Relaxed structures: amorphous SiO2/HfO2 with an oxide layer of 50% Ho and 50% Mo

Each slab has the added oxide between SiO2 below and HfO2 above. Learned potentials melted, quenched and relaxed it. DFT then relaxed only its middle, for up to 12 steps.

A slab (Hf24Ho4Mo4O114Si24), relaxed in r2SCAN:
170
Lattice="10.5 0 0 0 10.5 0 0 0 30" pbc="T T F"
O 6.88 1.986 5.247
O 9.453 3.037 5.236
O 0.9 5.006 5.34
O 8.8 5.603 5.461
O 7.811 8.13 5.482
O 8.746 0.333 5.62
O 3.539 5.602 5.638
O 6.226 5.941 5.74
Si 8.409 1.913 5.823
O 4.389 0.881 5.899
O 4.967 3.49 5.946
Si 9.922 4.499 5.856
O 1.839 7.519 5.851
Si 2.026 5.938 6.104
Si 7.684 6.596 6.083
Si 5.539 1.998 6.17
O 10.185 8.838 6.169
Si 8.664 9.329 6.23
O 2.057 10.131 6.151
Si 4.941 5.082 6.256
Si 1.22 8.806 6.593
Si 3.386 0.126 6.941
O 8.416 2.32 7.394
O 10.035 4.465 7.485
O 3.985 9.291 7.626
O 5.978 1.661 7.715
O 1.813 5.718 7.705
O 7.998 6.759 7.698
O 8.048 9.364 7.75
O 4.933 5.23 7.86
O 3.024 1.074 8.184
O 1.264 8.725 8.215
O 1.68 3.224 8.283
Si 0.859 4.606 8.399
O 5.887 7.891 8.409
Si 7.259 2.281 8.509
Si 7.469 8.053 8.55
Si 4.512 8.521 8.928
Si 2.79 2.37 9.067
O 6.745 3.699 9.114
Si 5.252 4.354 9.175
O 4.15 3.185 9.324
O 3.568 7.313 9.46
O 10.205 10.377 9.474
O 7.838 1.329 9.669
Si 0.808 9.18 9.72
O 0.484 4.918 9.926
O 7.76 8.211 10.118
O 4.812 9.49 10.196
Si 9.167 0.742 10.373
O 5.112 5.356 10.434
O 0.045 7.901 10.404
O 2.203 1.934 10.49
Si 3.917 6.4 10.766
O 1.916 9.655 10.831
O 10.011 1.989 10.967
O 2.624 5.605 11.27
Si 1.121 5.051 11.409
Si 1.019 2.108 11.549
Si 7.851 8.864 11.599
O 8.618 10.292 11.568
Si 4.838 8.998 11.739
O 4.43 7.433 11.899
Si 10.366 7.612 12.002
O 1.144 3.611 12.14
O 0.218 6.054 12.295
O 6.382 9.101 12.256
O 8.806 7.859 12.452
O 1.218 0.908 12.638
Si 1.965 9.823 12.593
O 3.765 9.856 12.622
O 0.851 8.588 12.8
O 4.976 4.467 14.074
O 2.098 9.938 14.294
O 0.295 3.084 14.637
Ho 4.088 0.021 15.013
Ho 0.738 0.905 15.036
O 2.434 4.978 14.95
O 6.369 2.078 15.129
O 6.383 9.793 15.134
O 2.749 1.777 15.337
Mo 0.879 4.473 15.539
O 10.282 5.85 15.625
Mo 4.586 4.917 15.652
O 8.854 0.948 15.83
O 8.515 3.854 15.787
O 4.354 6.654 15.84
O 8.829 8.314 15.941
Mo 7.727 2.318 16.136
Ho 8.17 6.022 16.392
Mo 7.388 9.189 16.42
O 3.665 9.104 16.467
O 6.224 4.848 16.585
O 3.817 3.858 16.926
O 6.512 7.707 16.976
O 1.142 0.925 17.188
O 4.557 0.969 17.211
Hf 2.941 2.079 17.249
O 1.207 3.884 17.242
Hf 4.398 7.828 17.615
O 7.091 2.431 17.876
O 7.327 10.197 17.924
O 8.041 5.476 18.396
Hf 6.251 4.42 18.742
O 2.799 7.244 18.704
Hf 5.748 0.814 18.878
O 5.014 5.944 18.883
O 10.058 9.389 18.897
O 9.885 2.507 18.971
O 4.92 9.407 18.98
Hf 0.519 0.671 19.061
O 4.924 2.744 19.11
O 0.074 6.052 19.087
O 2.079 2.205 19.318
Hf 0.698 4.121 19.281
Hf 0.949 7.929 19.551
O 1.968 9.877 19.637
O 7.562 7.523 20.213
O 7.312 0.953 20.285
O 2.37 4.532 20.273
Hf 8.728 6.037 20.347
O 7.464 4.145 20.389
Ho 8.45 9.418 20.442
Hf 3.682 6.169 20.481
Hf 8.624 2.463 20.576
Hf 3.602 2.808 20.59
Hf 3.64 9.338 20.591
O 4.462 0.803 20.813
O 10.015 0.829 20.964
O 10.049 4.183 20.972
O 2.263 7.707 21.037
O 10.036 7.724 21.008
O 4.767 4.396 21.063
O 4.825 7.754 21.071
O 3.606 2.529 22.659
O 8.855 2.525 22.651
O 3.606 6.029 22.658
O 8.854 6.028 22.651
O 3.607 9.532 22.659
O 8.856 9.529 22.655
O 0.886 2.531 22.846
O 0.887 9.528 22.85
O 6.135 2.532 22.853
O 0.885 6.029 22.851
O 6.135 6.033 22.858
O 6.136 9.534 22.853
Hf 5.021 0.782 23.142
Hf 10.271 0.779 23.132
Hf 5.023 4.282 23.143
Hf 10.273 4.278 23.133
Hf 5.024 7.783 23.141
Hf 10.273 7.779 23.134
Hf 2.357 2.529 24.242
Hf 7.611 2.529 24.24
Hf 2.359 6.028 24.243
Hf 7.613 6.029 24.242
Hf 2.359 9.529 24.242
Hf 7.61 9.531 24.242
O 3.656 0.779 24.619
O 8.909 0.78 24.611
O 3.657 4.28 24.617
O 8.909 4.277 24.608
O 3.657 7.779 24.614
O 8.909 7.774 24.61
O 1.214 0.782 24.658
O 6.465 0.783 24.667
O 1.214 4.279 24.663
O 6.467 4.28 24.669
O 1.215 7.78 24.664
O 6.467 7.785 24.668

A slab (Hf24Ho4Mo4O114Si24), relaxed in r2SCAN:
170
Lattice="10.5 0 0 0 10.5 0 0 0 30" pbc="T T F"
O 8.882 0.385 5.025
O 0.942 1.291 5.119
O 0.524 9.231 5.248
O 6.196 0.616 5.337
O 3.593 0.827 5.252
O 0.556 6.672 5.479
Si 10.387 0.167 5.605
O 7.774 2.646 5.818
O 2.601 3.229 5.76
Si 7.65 1.052 5.871
Si 2.325 1.642 5.861
O 9.667 4.363 5.976
O 2.803 8.039 5.984
Si 1.197 8.036 6.1
Si 4.857 0.524 6.236
O 7.023 5.058 6.241
O 5.389 7.23 6.167
Si 0.125 5.529 6.546
Si 8.195 3.984 6.597
O 4.294 5.002 6.572
Si 5.708 5.776 6.829
Si 4.173 8.086 6.845
O 4.696 9.592 6.937
Si 2.924 4.26 6.976
O 10.269 0.291 7.215
O 1.544 5.079 7.206
O 7.701 0.554 7.423
O 2.305 1.253 7.464
O 4.858 1.587 7.494
O 9.619 6.216 7.64
O 0.794 8.129 7.698
O 8.791 8.791 8.12
Si 8.999 10.402 8.125
O 8.339 3.732 8.194
O 3.883 7.493 8.338
Si 3.509 1.893 8.371
O 3.242 3.494 8.38
O 5.988 5.991 8.416
Si 9.894 7.629 8.376
Si 4.948 6.794 9.35
O 9.268 0.27 9.647
Si 8.298 3.745 9.819
O 3.692 1.386 9.868
O 10.099 7.434 9.97
O 4.063 5.764 10.273
O 7.848 2.265 10.364
O 9.739 4.061 10.377
O 5.678 7.797 10.373
O 7.119 4.628 10.573
Si 8.694 1.043 10.925
O 1.764 0.448 11.274
Si 3.221 1.094 11.377
O 1.514 5.11 11.438
Si 9.642 7.942 11.431
O 8.036 7.962 11.485
Mo 2.898 6.111 11.661
O 2.471 7.74 11.762
Si 6.494 7.666 11.778
O 10.257 9.366 11.8
O 7.697 0.177 11.86
O 9.982 1.408 11.89
O 4.251 0.058 12.039
Si 6.977 4.734 12.206
Si 0.56 0.167 12.311
O 3.17 2.453 12.294
Ho 10.313 3.971 12.398
O 6.306 6.204 12.43
O 10.188 6.918 12.568
O 8.375 4.538 12.931
O 5.834 8.653 12.869
O 5.895 3.695 12.951
O 3.587 5.55 13.251
Si 4.897 9.894 13.352
Si 7.611 0.262 13.469
Hf 3.991 3.58 13.637
O 1.071 0.016 13.814
O 6.029 0.481 13.9
O 8.066 1.81 13.914
O 0.394 2.542 13.963
Si 10.322 6.812 14.177
O 8.261 9.604 14.301
O 0.404 5.282 14.401
O 3.93 9.492 14.524
O 1.003 7.669 14.93
Mo 6.734 2.581 14.965
O 8.919 6.88 14.965
O 4.903 2.553 15.141
O 2.854 4.008 15.293
O 7.191 4.198 15.374
Ho 2.086 9.538 15.493
Mo 0.529 1.847 15.569
O 2.291 1.423 15.942
Hf 1.957 5.723 15.877
Ho 7.546 8.389 15.914
O 10.155 0.428 16.061
Ho 9.056 5.084 16.336
O 5.958 6.895 16.378
O 3.234 7.194 16.41
O 7.181 1.813 16.457
O 10.437 3.223 16.517
O 0.357 6.032 16.976
Hf 3.204 2.991 17.185
O 6.363 9.583 17.195
Mo 4.723 7.328 17.574
O 2.413 4.786 17.704
O 8.587 7.168 17.651
O 1.542 9.186 17.771
Hf 0.136 7.794 17.919
O 4.981 2.818 17.979
O 8.239 4.096 18.127
O 4.05 8.986 18.174
Hf 6.853 2.653 18.419
O 2.099 2.055 18.466
O 4.349 5.951 18.534
O 7.389 0.823 18.928
Hf 5.812 9.851 19.026
O 6.137 7.782 19.071
O 9.516 9.041 19.067
O 0.665 6.925 19.513
Hf 8.048 7.599 19.615
O 9.848 2.214 19.733
Hf 2.447 9.467 19.674
Hf 2.298 5.646 19.788
O 3.93 0.286 19.925
Hf 9.232 0.314 19.956
Hf 9.095 4.109 20.006
O 0.883 0.259 20.238
Hf 1.446 2.391 20.228
O 0.626 4.344 20.161
O 3.102 7.578 20.201
O 7.286 2.956 20.345
O 3.148 3.88 20.268
O 7.848 5.758 20.344
O 7.462 9.441 20.357
O 5.183 9.253 21.445
O 5.142 5.794 21.473
O 5.097 2.279 21.593
O 8.623 0.619 21.878
O 8.539 7.653 21.88
O 2.562 2.102 22.003
O 8.666 4.014 21.984
Hf 4.184 4.051 22.033
O 2.662 5.796 22.007
Hf 4.135 7.532 22.035
O 2.704 9.361 22.009
Hf 4.197 0.525 22.071
Hf 7.076 2.301 22.324
Hf 7.076 5.805 22.323
Hf 7.076 9.302 22.327
O 6.186 0.552 22.949
O 6.188 4.053 22.942
O 0.161 2.292 22.98
O 0.16 5.798 22.983
O 6.185 7.552 22.95
O 0.16 9.296 22.991
Hf 9.598 0.55 23.696
Hf 9.6 4.051 23.683
Hf 9.598 7.551 23.692
O 3.238 0.548 23.869
Hf 1.912 2.297 23.916
O 3.24 4.052 23.868
Hf 1.913 5.799 23.918
O 3.242 7.551 23.88
Hf 1.913 9.296 23.922
O 8.384 2.3 24.043
O 8.382 5.794 24.039
O 8.381 9.296 24.049
O 0.873 0.55 24.765
O 0.873 4.045 24.756
O 0.872 7.545 24.763

A slab (Hf24Ho4Mo4O114Si24), relaxed in r2SCAN:
170
Lattice="10.5 0 0 0 10.5 0 0 0 30" pbc="T T F"
O 8.595 2.858 5.157
O 0.786 3.398 5.334
O 10.207 0.818 5.422
O 5.875 2.416 5.479
O 2.65 5.409 5.496
O 3.262 2.797 5.632
O 3.583 8.041 5.706
O 1.741 9.798 5.698
Si 10.053 2.413 5.76
O 4.184 0.282 5.918
Si 2.167 3.931 6.037
Si 7.246 3.088 6.059
O 9.866 8.601 6.116
Si 4.482 1.883 6.163
Si 0.245 10.005 6.232
O 7.181 4.684 6.341
O 5.073 6.066 6.27
Si 3.532 6.531 6.31
O 7.477 7.368 6.307
Si 3.209 9.513 6.293
Si 6.567 6.095 6.844
Si 8.673 8.107 7.14
O 10.048 2.59 7.37
O 7.49 2.323 7.468
O 2.063 4.099 7.671
O 4.572 2.184 7.752
O 2.935 6.519 7.83
O 0.291 10.341 7.822
O 3.147 9.309 7.896
O 8.343 9.506 7.935
Si 8.811 2.454 8.39
O 8.938 7.068 8.409
O 6.499 6.269 8.465
Si 2.335 5.307 8.742
Si 9.527 10.202 8.832
Si 4.96 1.723 9.231
O 4.941 0.114 9.292
O 9.01 1.144 9.309
O 8.947 3.708 9.371
Si 3.711 9.565 9.394
Si 7.689 6.727 9.452
O 1.03 5.79 9.575
O 6.389 2.19 9.868
O 3.492 5.016 9.851
O 4.35 8.286 10.143
O 9.871 9.304 10.09
O 3.815 2.316 10.201
O 6.938 7.878 10.298
O 2.539 10.117 10.367
O 8.03 5.676 10.618
Si 8.798 4.28 10.868
Si 0.74 5.964 11.18
Si 5.54 7.839 11.151
Si 6.829 2.002 11.433
Si 3.639 5.379 11.429
O 10.219 4.724 11.547
O 0.121 7.388 11.602
Si 10.116 8.929 11.633
O 7.911 3.206 11.737
O 4.907 6.397 11.7
O 7.444 0.556 11.775
Si 3.901 2.414 11.814
O 2.192 5.946 11.927
Si 2.286 10.342 11.966
O 0.685 10.022 12.216
O 5.428 2.046 12.273
O 3.784 3.977 12.255
O 2.758 1.388 12.354
O 6.015 8.811 12.381
O 8.744 8.939 12.474
Si 7.346 9.732 12.735
O 3.064 9.324 12.919
O 7.295 10.154 14.281
O 0.4 5.147 14.897
Ho 2.57 8.916 14.877
O 5.691 2.349 15.03
O 5.242 5.335 14.989
O 0.445 8.018 14.956
O 3.046 3.297 15.216
O 4.725 8.344 15.403
Mo 4.641 3.63 15.629
O 1.978 0.267 15.67
Mo 0.8 6.504 15.823
Ho 7.155 0.952 15.863
Mo 5.65 6.934 15.865
O 7.353 7.343 15.876
O 2.552 6.72 15.96
O 9.177 1.767 16.163
O 8.398 4.526 16.313
Hf 0.665 1.054 16.795
Mo 8.871 3.287 17.342
O 0.346 3.061 17.41
O 4.777 3.445 17.371
Ho 8.618 8.445 17.437
O 5.271 6.544 17.498
O 10.4 6.602 17.466
O 10.278 9.919 17.457
O 6.919 10.043 17.458
O 7.3 2.505 17.868
O 1.605 1.125 18.662
O 9.339 4.151 19.014
O 7.054 7.989 19.023
O 4.869 1.192 19.23
O 6.885 4.854 19.201
Hf 5.865 9.846 19.164
O 9.685 1.314 19.293
Hf 5.681 3.205 19.332
O 1.737 8.303 19.255
O 4.526 8.321 19.318
O 9.72 8.294 19.324
O 1.469 4.791 19.396
O 4.366 4.823 19.442
Hf 0.605 2.92 19.505
Hf 0.593 6.638 19.525
Hf 0.509 9.98 19.519
Hf 5.719 6.48 19.652
O 7.283 10.262 20.48
O 7.266 2.844 20.693
Hf 3.484 1.198 20.815
O 2.159 2.806 20.813
Hf 8.299 4.707 20.776
Hf 3.17 8.335 20.815
Hf 8.537 1.287 20.892
Hf 3.011 4.77 20.861
Ho 8.279 8.229 20.868
O 2.107 10.179 20.865
O 9.776 6.273 21.052
O 7.145 6.362 21.141
O 2.017 6.588 21.052
O 4.642 2.98 21.227
O 9.867 3.037 21.285
O 4.501 6.576 21.305
O 4.629 9.986 21.294
O 9.864 10.073 21.282
O 3.459 1.244 22.948
O 8.71 1.249 22.942
O 3.455 4.747 22.946
O 8.704 4.749 22.943
O 3.458 8.247 22.949
O 8.707 8.241 22.946
O 0.735 1.242 23.144
O 5.987 1.244 23.135
O 0.733 4.744 23.148
O 5.983 4.744 23.136
O 0.735 8.238 23.147
O 5.984 8.244 23.137
Hf 4.869 2.993 23.427
Hf 10.12 2.993 23.43
Hf 4.869 6.494 23.426
Hf 10.119 6.491 23.436
Hf 4.868 9.994 23.43
Hf 10.122 9.991 23.429
Hf 2.206 1.241 24.533
Hf 7.456 1.244 24.525
Hf 2.207 4.741 24.534
Hf 7.453 4.743 24.527
Hf 2.206 8.24 24.536
Hf 7.454 8.242 24.528
O 3.499 2.993 24.899
O 8.747 2.996 24.898
O 3.502 6.494 24.902
O 8.748 6.492 24.907
O 3.5 9.996 24.905
O 8.748 9.996 24.896
O 1.058 2.992 24.96
O 6.306 2.993 24.953
O 1.06 6.491 24.966
O 6.307 6.494 24.951
O 1.058 9.99 24.959
O 6.307 9.994 24.954

A slab (Hf24Ho4Mo4O114Si24), relaxed in r2SCAN:
170
Lattice="10.5 0 0 0 10.5 0 0 0 30" pbc="T T F"
O 2.804 2.815 5.288
O 8.186 3.61 5.269
O 5.684 2.677 5.436
O 4.209 0.537 5.499
O 9.304 6.249 5.526
O 0.268 4.088 5.609
O 7.726 0.898 5.653
O 0.856 7.983 5.711
Si 4.201 2.12 5.861
Si 7.235 2.443 5.944
Si 9.264 4.665 5.943
O 6.186 9.282 5.932
O 3.549 8.567 6.019
O 8.827 8.846 5.952
Si 1.425 3.113 6.18
Si 9.853 7.605 6.262
Si 4.667 9.713 6.32
Si 7.643 9.903 6.345
O 0.707 1.694 6.574
Si 2.077 8.446 6.694
O 1.689 9.894 7.299
O 4.124 2.274 7.467
O 8.797 4.752 7.497
O 7.365 2.613 7.566
O 1.978 3.761 7.565
Si 0.971 0.713 7.856
O 2.145 7.383 7.927
O 10.065 7.369 7.888
O 4.688 10.034 7.908
O 7.71 10.076 7.956
Si 2.926 2.761 8.434
Si 7.881 3.848 8.484
O 10.11 0.345 8.619
O 1.993 1.491 8.864
Si 0.854 7.152 8.892
O 6.617 4.624 9.135
Si 8.776 10.067 9.192
Si 4.803 10.045 9.501
O 3.47 3.645 9.635
O 8.811 3.355 9.733
O 0.99 5.752 9.688
O 8.555 8.483 9.683
O 6.194 9.393 9.881
O 0.754 8.312 10.024
O 4.819 1.049 10.157
O 3.704 9.161 10.283
O 6.423 6.888 10.398
Si 7.149 8.297 10.509
Si 6.468 5.31 10.602
O 8.537 0.284 10.655
Si 3.741 3.957 11.164
Si 8.93 3.832 11.29
O 5.096 4.825 11.326
Si 1.053 5.476 11.288
O 7.772 4.963 11.49
O 10.405 4.415 11.614
Si 0.748 8.428 11.657
Si 4.813 1.325 11.774
O 2.545 4.918 11.75
Si 3.522 9.142 11.92
O 3.821 2.604 12.022
O 7.424 8.758 12.036
O 0.915 6.851 12.129
O 1.941 9.39 12.1
Si 8.564 9.927 12.077
O 9.942 9.139 12.214
O 6.252 1.757 12.332
O 8.684 2.693 12.365
O 4.253 10.499 12.503
O 3.94 7.779 12.626
Si 7.599 1.875 13.245
O 8.279 0.388 13.339
Ho 3.518 6.09 13.805
O 5.604 5.485 14.311
O 0.983 8.406 14.359
O 1.867 4.563 14.477
O 7.351 2.567 14.669
O 5.954 10.159 14.836
O 4.845 2.96 14.951
Mo 6.053 4.192 15.435
O 8.151 7.91 15.425
O 10.289 2.689 15.472
O 3.055 7.08 15.622
Mo 1.221 3.618 15.837
Mo 1.907 8.464 15.776
Mo 7.207 9.395 15.842
O 2.844 9.976 15.849
Ho 4.439 1.046 15.943
O 7.842 4.517 16.149
O 2.471 2.484 16.316
O 8.376 0.093 16.366
Ho 8.296 2.32 16.851
Ho 8.81 6.36 16.914
O 5.391 4.716 16.957
O 0.555 4.844 17.041
O 6.115 1.504 17.112
O 0.678 8.238 17.077
O 6.198 8.677 17.098
O 7.377 6.481 18.535
O 9.723 2.615 18.608
O 7.246 3.166 18.733
O 9.934 6.603 18.818
O 1.991 6.659 18.913
O 1.943 10.163 18.859
O 4.684 10.158 18.869
O 1.778 3.127 18.985
O 4.689 3.121 19.003
O 4.842 6.66 18.988
O 9.963 10.114 18.999
O 7.187 10.162 19.003
Hf 5.933 4.846 19.149
Hf 5.986 1.373 19.195
Hf 0.904 4.98 19.195
Hf 0.801 8.436 19.217
Hf 5.979 8.445 19.168
Hf 0.754 1.309 19.316
Hf 8.605 3.085 20.345
Hf 8.597 6.57 20.385
Hf 3.409 6.667 20.429
Hf 3.363 10.148 20.418
Hf 8.582 10.101 20.437
Hf 3.313 3.12 20.455
O 7.457 4.868 20.577
O 7.47 8.247 20.551
O 2.211 1.361 20.735
O 7.481 1.443 20.657
O 10.026 4.784 20.724
O 2.279 4.919 20.687
O 2.242 8.408 20.672
O 9.999 8.296 20.848
O 4.732 1.345 20.879
O 10.011 1.405 20.904
O 4.774 4.883 20.863
O 4.761 8.438 20.86
O 3.61 3.109 22.537
O 8.861 3.117 22.54
O 3.615 6.615 22.536
O 8.864 6.613 22.542
O 3.614 10.12 22.541
O 8.865 10.114 22.541
O 0.889 3.115 22.736
O 6.139 3.112 22.734
O 0.891 6.613 22.73
O 6.141 6.615 22.738
O 0.891 10.114 22.738
O 6.143 10.114 22.732
Hf 5.024 1.363 23.024
Hf 10.277 1.363 23.024
Hf 5.028 4.863 23.02
Hf 10.275 4.864 23.025
Hf 5.029 8.365 23.022
Hf 10.277 8.363 23.025
Hf 2.362 3.112 24.124
Hf 7.61 3.113 24.124
Hf 2.363 6.612 24.119
Hf 7.614 6.613 24.128
Hf 2.363 10.113 24.126
Hf 7.612 10.114 24.124
O 3.656 1.365 24.5
O 8.904 1.366 24.495
O 1.216 4.866 24.55
O 3.657 4.863 24.49
O 6.465 4.863 24.549
O 8.906 4.865 24.5
O 3.657 8.365 24.492
O 8.907 8.363 24.498
O 1.214 1.364 24.552
O 6.463 1.363 24.551
O 1.216 8.361 24.551
O 6.466 8.367 24.552

A slab (Hf24Ho4Mo4O114Si24), relaxed in r2SCAN:
170
Lattice="10.5 0 0 0 10.5 0 0 0 30" pbc="T T F"
O 7.322 1.73 5.27
O 6.641 9.567 5.35
O 9.236 10.458 5.379
O 7.495 7.1 5.536
O 0.609 8.67 5.495
O 7.77 4.581 5.588
O 1.306 0.767 5.739
Si 7.697 0.242 5.822
O 10.034 6.24 5.801
O 4.83 7.526 5.938
O 2.22 6.694 5.996
Si 0.179 10.134 6.033
Si 6.352 8.117 6.082
O 3.028 2.708 6.209
Si 7.357 3.101 6.177
Si 8.454 5.959 6.178
O 4.219 4.967 6.298
Si 0.727 7.261 6.296
Si 3.73 6.478 6.562
O 5.844 3.1 6.794
Si 1.938 1.7 6.911
Si 4.263 3.494 6.965
O 8.655 2.882 7.105
O 7.672 0.173 7.457
O 0.671 2.4 7.712
O 6.643 8.289 7.665
O 0.143 10.117 7.664
O 8.443 6.073 7.811
O 0.541 7.594 7.896
O 2.887 0.908 7.997
O 3.634 6.554 8.16
Si 9.725 2.888 8.293
Si 7.491 9.409 8.466
O 3.903 3.24 8.557
Si 0.024 8.908 8.744
O 10.012 4.357 8.927
O 8.921 8.826 9.061
Si 3.176 1.938 9.285
Si 9.008 5.608 9.3
O 9.609 1.979 9.657
Si 3.361 6.058 9.675
O 4.008 9.316 9.691
O 6.598 9.961 9.696
O 2.058 5.098 9.824
O 1.128 9.15 9.878
O 1.758 2.018 10.054
O 7.574 5.468 10.095
O 4.771 5.413 10.207
O 10.122 6.232 10.392
O 4.258 1.64 10.48
O 6.054 7.619 10.485
Si 2.617 8.876 10.461
Si 5.453 9.125 10.462
O 2.9 7.296 10.633
Si 6.185 6.041 10.749
Si 0.309 2.211 10.793
Si 0.842 5.21 10.928
O 0.198 3.77 11.3
O 2.593 9.697 11.844
Si 4.2 2.319 11.957
O 2.929 3.317 12.04
O 5.227 9.579 11.996
O 0.158 1.388 12.143
O 6.231 5.726 12.347
O 5.481 3.215 12.402
O 1.577 5.544 12.383
Si 3.87 10.046 12.77
O 4.014 1.136 13.047
Si 2.476 4.419 13.153
Si 5.536 4.608 13.266
O 3.955 4.957 13.717
Ho 0.242 2.026 14.121
O 3.656 9.21 14.122
O 1.857 3.659 14.43
O 8.74 3.105 14.625
O 6.147 4.393 14.735
O 9.645 0.203 14.779
O 9.817 7.854 14.948
O 2.004 0.782 14.957
O 5.885 10.291 15.093
O 5.341 7.324 15.189
Mo 4.824 8.971 15.585
Mo 9.884 9.298 15.826
Ho 4.153 3.726 15.858
Mo 7.654 3.351 15.99
O 6.038 2.445 16.221
Mo 2.045 0.712 16.707
O 7.849 4.956 16.712
O 0.96 9.474 16.678
O 3.523 9.432 16.854
O 0.717 1.735 17.006
O 3.465 1.905 17.024
Ho 6.65 0.406 17.13
O 8.389 2.126 17.114
O 4.353 5.335 17.138
Ho 6.19 6.598 17.099
O 8.581 9.286 17.096
O 5.928 8.809 17.168
O 2.428 0.248 18.767
O 5.084 0.403 18.828
O 7.645 7.07 18.802
O 2.492 3.737 18.895
O 2.533 7.232 18.871
O 5.021 7.155 18.939
O 7.694 0.283 19.006
O 4.997 3.638 19.044
O 10.194 3.779 19.014
O 10.155 7.235 19.015
O 10.141 0.217 19.065
O 7.73 3.777 19.08
Hf 3.646 8.939 19.075
Hf 3.676 5.44 19.18
Hf 3.681 2.044 19.25
Hf 8.922 2.045 19.324
Hf 8.941 8.97 19.26
Hf 8.921 5.457 19.389
Hf 1.109 7.247 20.44
Hf 1.052 0.232 20.481
Hf 6.288 0.246 20.514
Hf 1.101 3.743 20.458
Hf 6.327 3.728 20.535
Hf 6.322 7.212 20.5
O 2.229 9.025 20.577
O 2.207 1.954 20.669
O 2.185 5.497 20.667
O 7.462 8.931 20.651
O 7.463 1.973 20.779
O 7.476 5.528 20.831
O 4.902 9.015 20.801
O 10.192 2.007 20.944
O 4.914 5.482 20.9
O 10.196 8.974 20.94
O 4.915 1.92 20.953
O 10.186 5.494 20.965
O 0.818 0.231 22.619
O 6.067 0.232 22.609
O 0.817 3.729 22.616
O 6.065 3.734 22.609
O 0.819 7.235 22.615
O 6.066 7.231 22.607
O 3.539 0.235 22.802
O 8.792 0.232 22.809
O 3.536 3.732 22.801
O 8.791 3.734 22.808
O 3.54 7.233 22.808
O 8.789 7.236 22.803
Hf 4.656 1.984 23.088
Hf 9.908 1.983 23.101
Hf 4.653 5.482 23.09
Hf 9.903 5.486 23.094
Hf 4.656 8.984 23.088
Hf 9.908 8.983 23.099
Hf 2.074 0.232 24.2
Hf 7.32 0.231 24.195
Hf 2.07 3.731 24.198
Hf 7.317 3.732 24.195
Hf 2.07 7.232 24.199
Hf 7.317 7.232 24.194
O 0.775 1.984 24.576
O 3.219 1.983 24.617
O 6.024 1.985 24.562
O 8.464 1.982 24.621
O 0.772 5.487 24.567
O 3.214 5.479 24.619
O 6.019 5.483 24.566
O 8.462 5.485 24.618
O 0.778 8.982 24.574
O 3.22 8.986 24.618
O 6.024 8.984 24.563
O 8.466 8.98 24.622
